Relaxed structures from a DFT study of the reaction O-VOCl2* + H2O → O-VOCl(OH)* + HCl (co-reactant's ligand exchange; following O-H* + VOCl3 → O-VOCl2* + HCl; the grafted V is bonded to one O of the surface) on α-cristobalite SiO2(101) with 4.9 single silanols per nm²

They can include metastable forms and reference structures, such as a clean host or a free molecule. Learned potentials proposed many of the starting structures, and made any amorphous part.

A slab (ClH16O66Si32V), relaxed in r2SCAN+rVV10 with the first 40 atoms held:
116
Lattice="12.8567 0 0 -2.0524 12.6918 0 0 0 25" pbc="T T F"
H 7.08 2.814 6
H 3.353 5.987 6
H -0.375 9.16 6
H 8.755 12.333 6
H 1.73 0.184 6.474
H 10.859 3.357 6.474
H 7.132 6.53 6.474
H 3.405 9.703 6.474
O 5.86 1.102 7.332
O 2.133 4.275 7.332
O 11.262 7.448 7.332
O 7.535 10.621 7.332
Si 6.589 2.542 7.355
Si 2.862 5.715 7.355
Si -0.866 8.888 7.355
Si 8.264 12.061 7.355
Si 2.254 0.295 7.843
O 9.267 0.518 7.774
Si 11.383 3.467 7.843
O 5.539 3.691 7.774
Si 7.656 6.64 7.843
O 1.812 6.864 7.774
Si 3.929 9.813 7.843
O 10.941 10.037 7.774
O 0 2.816 7.898
O 9.129 5.989 7.898
O 5.402 9.162 7.898
O 1.675 12.335 7.898
Si 5.232 0.017 8.345
O 2.383 1.84 8.29
Si 1.505 3.19 8.345
O 11.512 5.013 8.29
Si 10.634 6.363 8.345
O 7.785 8.186 8.29
Si 6.907 9.536 8.345
O 4.058 11.358 8.29
O 7.806 2.577 8.414
O 4.078 5.75 8.414
O 0.351 8.923 8.414
O 9.481 12.096 8.414
Si 9.11 1.723 8.848
Si 1.643 8.063 8.849
Si 10.779 11.238 8.847
O 10.409 2.68 8.861
Si 5.377 4.892 8.858
O 6.679 5.849 8.863
O 2.954 9.012 8.868
O -0.772 12.19 8.865
O 5.273 0.621 9.844
O 1.545 3.839 9.819
O 10.671 7.024 9.814
O 6.91 10.121 9.852
O 8.955 1.156 10.35
O 1.367 7.489 10.33
O 10.562 10.665 10.34
O 5.203 4.321 10.36
O 0.163 2.114 11.217
O 9.218 5.349 11.2
Si 4.648 0.366 11.309
Si 0.904 3.552 11.265
Si 10.021 6.752 11.257
Si 6.305 9.92 11.334
O 1.826 11.634 11.299
O 5.52 8.518 11.442
O 3.617 1.562 11.647
O -0.152 4.719 11.622
O 9.004 7.952 11.629
O 5.32 11.156 11.662
Si 1.932 7.616 11.839
Si -1.732 10.845 11.846
Si 9.473 1.395 11.866
Si 5.693 4.514 11.895
O 3.401 6.961 11.875
O -0.272 10.182 11.978
O 10.932 0.755 12.109
O 7.178 3.913 12.107
O 9.593 2.962 12.235
Si 8.717 4.314 12.348
O 5.784 6.069 12.313
O 2.077 9.164 12.291
O -1.598 12.399 12.256
O 5.807 0.393 12.44
Si 12.487 1.092 12.364
O 2.074 3.581 12.379
O 11.187 6.746 12.375
Si 4.86 7.396 12.42
O 7.515 9.978 12.417
Si 1.255 10.55 12.357
Si 8.83 9.099 12.748
O 8.409 0.655 12.823
Si 3.385 2.715 12.763
O 4.669 3.69 12.841
Si -0.371 5.859 12.752
O 0.924 6.824 12.83
O 10.109 10.07 12.839
Si 5.129 12.305 12.784
O -0.145 1.779 13.824
O 8.929 5.027 13.801
O 1.401 11.246 13.822
O 4.653 7.906 13.925
H 0.757 1.739 14.171
O 3.007 2.035 14.194
H 9.824 4.969 14.165
O -0.752 5.167 14.175
O 8.563 8.41 14.212
H 8.664 7.452 14.284
O 5.038 11.628 14.256
H -0.366 4.306 14.371
H 3.488 1.243 14.454
H 5.315 8.332 14.493
H 1.569 10.677 14.577
H 7.237 9.081 15.035
O 6.4 9.342 15.498
V 5.938 11.038 15.657
Cl 7.704 12.233 15.933
O 4.984 11.126 16.897
